Computed properties of Zr4VMo5Ir2 (Amm2)

Zr4VMo5Ir2 was built from Zr2V3Ir (P63/mmc; itself a constructed crystal) by replacing 83.3% of the V by Mo in an ordered pattern.

How was it computed?
r2SCAN: meta-GGA DFT (VASP), gave the structure
PBEsol: plane-wave DFT (VASP), relaxed for itself
PET-OMAD-S: machine-learned potential, relaxed for itself

Computing times, on virtual CPUs of a shared Intel Xeon server
Method | k-points | One run
r2SCAN (VASP) | 8×8×4 | 3.9 min on 16 CPUs
PBEsol (VASP) | 8×8×4 | 4.3 min on 8 CPUs
PET-OMAD-S | n/a | under 1 s on 1 CPU
One run is the wall time to compute the 12-atom cell from scratch, at fixed geometry with those k-points, plus any analysis of its bands, orbitals and charges, which differs between methods.

The density of states is a broadened average over interpolated bands, and can be 20% or more from the value at the Fermi level itself.

Where are the atoms?
{"space_group": "Amm2 (No. 38)", "abc_angstrom": [8.987, 5.217, 8.987], "angles": [90, 90, 90], "sites": [["Mo", "4e", 0.5, 0.2583, 0.0877], ["Mo", "4d", 0, 0.2434, 0.415], ["Mo", "2a", 0, 0, 0.1689], ["V", "2b", 0.5, 0, 0.8312], ["Zr", "4c", 0.3099, 0, 0.3341], ["Zr", "4c", 0.1925, 0, 0.668], ["Ir", "4c", 0.2538, 0, 0.9951]]}

What is known of its stability?
At 0 K, PET-OMAD-S finds no imaginary vibration in a supercell of 48 atoms. Its r2SCAN energy of mixing from Zr2V3Ir and Zr2Mo3Ir in the P63/mmc structure is −11 meV/atom.

What does the calculation predict?
Property | Method and value
Formation energy (eV/atom) | r2SCAN gives −0.403, PBEsol gives −0.372, PET-OMAD-S gives −0.378
Volume per atom (Å³) | r2SCAN gives 17.56, PBEsol gives 17.15, PET-OMAD-S gives 17.08
Bulk modulus (GPa) | PET-OMAD-S gives 190
Density of states within 0.4 eV of E_F (states/eV per atom) | r2SCAN gives 0.76, PBEsol gives 0.82

It has no band gap in r2SCAN, and the states at the Fermi level are mainly Mo d and Zr d.